Relaxed point defects in UCo2B2 (I4/mmm)

Each is one defect in a periodic cell, named by the atoms that it adds and removes. Nearby atoms may have rearranged, and its site needn't be the most stable one. Unless it was free, the lattice is the bulk crystal's, which may come from another functional.

Cu in place of one U atom (B32Co32CuU15), relaxed in PBEsol:
80
Lattice="7.0668 7.0668 0 0 -7.0668 8.5677 14.1336 -14.1336 17.1354" pbc="T T T"
Cu 0 0 0
U 3.533 3.533 0
B 3.512 0 3.177
B 7.067 3.554 3.177
U 5.304 -1.762 4.284
U 5.304 1.762 4.284
U 8.829 1.762 4.284
B 7.067 0 5.243
B 3.533 -3.533 5.259
Co 3.532 -5.288 6.424
Co 1.779 -3.535 6.424
Co 5.288 -3.532 6.424
Co 3.535 -1.779 6.424
Co 7.067 -1.716 6.477
Co 5.35 0 6.477
Co 8.783 0 6.477
Co 7.067 1.716 6.477
B 1.771 -5.296 7.581
B 5.3 -5.3 7.571
B 5.296 -1.771 7.581
B 8.838 -1.771 7.581
U 3.51 -7.067 8.568
U 7.067 -7.067 8.568
U 7.067 -3.51 8.568
U 10.6 -3.533 8.568
B 5.3 -5.3 9.564
B 8.834 -5.3 9.564
B 8.838 -1.771 9.555
B 12.367 -1.767 9.564
Co 5.302 -7.067 10.704
Co 8.831 -7.067 10.704
Co 7.067 -5.302 10.704
Co 10.602 -5.288 10.711
Co 8.846 -3.532 10.711
Co 12.355 -3.535 10.711
Co 10.598 -1.779 10.711
Co 14.134 -1.765 10.704
B 10.621 -7.067 11.745
B 14.134 -3.554 11.745
B 7.067 -7.067 11.858
B 10.6 -3.533 11.876
U 8.829 -8.829 12.852
U 12.371 -8.829 12.851
U 12.371 -5.304 12.851
U 15.896 -5.304 12.851
B 10.6 -10.6 13.827
B 14.134 -7.067 13.846
B 7.067 -10.579 13.958
B 10.579 -7.067 13.958
Co 7.067 -12.369 14.999
Co 10.602 -12.355 14.992
Co 8.846 -10.598 14.992
Co 12.355 -10.602 14.992
Co 10.598 -8.846 14.992
Co 14.134 -8.831 14.999
Co 12.369 -7.067 14.999
Co 15.898 -7.067 14.999
B 8.834 -12.367 16.139
B 12.362 -12.362 16.148
B 12.367 -8.834 16.139
B 15.9 -8.834 16.139
U 10.624 -14.134 17.135
U 14.134 -10.624 17.135
B 12.362 -12.362 18.122
B 15.905 -12.362 18.122
B 15.9 -8.834 18.132
B 19.429 -8.838 18.122
Co 14.134 -15.85 19.226
Co 12.417 -14.134 19.226
Co 15.85 -14.134 19.226
Co 14.134 -12.417 19.226
Co 17.665 -12.355 19.279
Co 15.912 -10.602 19.279
Co 19.422 -10.598 19.279
Co 17.669 -8.846 19.279
B 17.667 -10.6 20.444
B 14.134 -14.134 20.46
U 15.896 -15.896 21.419
B 14.134 -17.688 22.526
B 17.688 -14.134 22.526

Cu in place of one Co atom (B32Co31CuU16), relaxed in PBEsol:
80
Lattice="7.0668 7.0668 0 0 -7.0668 8.5677 14.1336 -14.1336 17.1354" pbc="T T T"
Co 1.784 -0.011 2.142
Co 5.304 3.535 2.143
B 3.542 0.002 3.282
B 7.07 3.536 3.269
U 1.771 -1.767 4.286
U 5.302 -1.763 4.286
U 5.313 1.768 4.288
U 8.827 1.768 4.289
B 3.528 -3.531 5.294
B 7.07 -0.002 5.3
Co 3.529 -5.298 6.426
Co 5.303 -3.533 6.421
Co 3.536 -1.765 6.427
Co 7.07 -1.772 6.428
Co 8.835 0.001 6.433
B 1.768 -5.298 7.598
B 5.3 -5.298 7.554
B 5.302 -1.773 7.559
B 8.837 -1.773 7.56
U 3.539 -7.067 8.568
U 7.07 -7.056 8.566
U 3.539 -3.53 8.569
U 7.07 -3.541 8.564
U 10.601 -3.53 8.568
U 7.07 -0.028 8.553
B 5.302 -5.299 9.585
B 8.838 -5.298 9.585
B 8.837 -1.771 9.573
B 12.37 -1.759 9.572
Co 3.537 -8.832 10.711
Co 5.304 -7.065 10.711
Co 8.837 -7.064 10.711
Co 7.07 -5.298 10.711
Co 10.612 -5.298 10.709
Co 8.836 -3.532 10.711
Co 12.357 -3.518 10.711
Co 14.137 -1.774 10.713
B 7.07 -7.066 11.836
B 10.597 -7.065 11.849
B 10.597 -3.531 11.849
B 14.137 -3.504 11.907
U 8.838 -8.83 12.853
U 12.369 -8.834 12.853
U 12.34 -5.298 12.869
U 15.933 -5.298 12.871
B 7.07 -10.6 13.823
B 14.136 -7.063 13.823
B 10.611 -10.597 13.861
B 10.595 -7.066 13.863
Co 10.611 -12.365 14.993
Co 8.837 -10.6 14.989
Co 12.371 -10.599 15
Co 10.603 -8.832 14.995
Co 14.137 -8.824 14.996
Co 12.37 -7.063 14.989
Co 15.903 -7.064 14.989
Co 14.136 -5.299 14.989
B 8.84 -12.365 16.121
B 12.369 -8.823 16.126
B 15.904 -8.824 16.128
B 12.372 -12.365 16.167
U 10.601 -14.133 17.136
U 14.137 -10.569 17.119
B 12.341 -12.365 18.082
B 15.932 -12.365 18.082
B 15.903 -8.826 18.141
B 19.437 -8.838 18.14
Co 10.604 -15.898 19.279
Co 14.137 -15.889 19.28
Co 12.356 -14.145 19.278
Cu 14.137 -12.365 19.279
Co 17.661 -12.365 19.276
Co 15.918 -10.585 19.278
B 17.676 -10.599 20.417
B 14.137 -14.161 20.475
B 14.137 -17.662 22.436
B 17.678 -14.133 22.43
Co 14.136 -19.432 23.567
Co 15.902 -17.665 23.569
Co 19.438 -14.131 23.568

Cu in place of one B atom (B31Co32CuU16), relaxed in PBEsol:
80
Lattice="7.0668 7.0668 0 0 -7.0668 8.5677 14.1336 -14.1336 17.1354" pbc="T T T"
Co 1.867 0 2.017
Co 7.067 5.2 2.017
B 3.526 0 3.294
B 7.067 3.541 3.294
U 1.789 -1.789 4.298
U 5.303 1.764 4.281
B 3.533 -3.533 5.298
B 7.067 0 5.307
Co 1.767 -3.535 6.421
Co 5.3 -3.532 6.421
Co 3.535 -1.767 6.421
Co 7.067 -1.767 6.424
Co 5.3 0 6.424
Co 8.833 0 6.424
Co 7.067 1.767 6.424
Co 10.598 1.767 6.421
B 1.768 -5.299 7.553
B 5.291 -5.291 7.57
B 5.299 -1.768 7.553
B 8.835 -1.768 7.553
U 7.067 -7.067 8.574
U 3.533 -3.533 8.562
U 7.067 -3.534 8.565
U 10.601 0 8.565
B 5.298 -5.298 9.573
B 8.836 -5.298 9.573
B 8.86 -1.794 9.554
B 12.364 -1.769 9.573
Co 7.067 -8.834 10.71
Co 5.3 -7.067 10.71
Co 8.834 -7.067 10.71
Co 7.067 -5.3 10.71
Co 10.589 -5.293 10.716
Co 8.841 -3.545 10.716
Co 12.359 -3.522 10.716
Co 10.611 -1.774 10.716
B 7.067 -7.067 11.826
B 10.6 -3.533 11.836
B 10.607 -7.067 11.862
B 14.134 -3.541 11.862
U 5.303 -8.831 12.848
U 8.831 -8.831 12.848
U 8.831 -5.303 12.848
U 12.345 -8.855 12.865
U 12.345 -5.278 12.865
U 15.922 -5.278 12.865
B 7.067 -10.604 13.844
B 10.604 -7.067 13.844
B 10.6 -10.6 13.866
B 14.134 -7.067 14.061
Co 7.067 -12.342 15.034
Co 8.833 -10.598 14.989
Co 12.367 -10.602 14.989
Co 14.134 -8.858 15.034
Co 10.598 -8.833 14.989
Co 12.342 -7.067 15.034
Co 15.925 -7.067 15.034
Co 17.669 -5.3 14.989
B 8.843 -12.357 16.137
B 12.365 -12.365 16.12
B 12.357 -8.843 16.137
B 15.91 -8.843 16.137
U 10.6 -10.6 17.129
U 14.134 -10.6 17.132
U 17.666 -7.067 17.132
U 14.134 -14.134 17.164
B 12.34 -12.34 18.122
B 15.927 -12.34 18.122
B 19.407 -8.86 18.122
B 15.903 -8.836 18.141
Co 12.267 -14.134 19.153
Co 14.134 -12.267 19.153
Co 17.678 -12.359 19.284
Co 15.908 -10.589 19.284
Co 19.426 -10.611 19.284
Co 17.656 -8.841 19.284
B 17.667 -10.6 20.404
Cu 14.134 -14.134 20.554
B 14.134 -17.663 22.412
B 17.663 -14.134 22.412
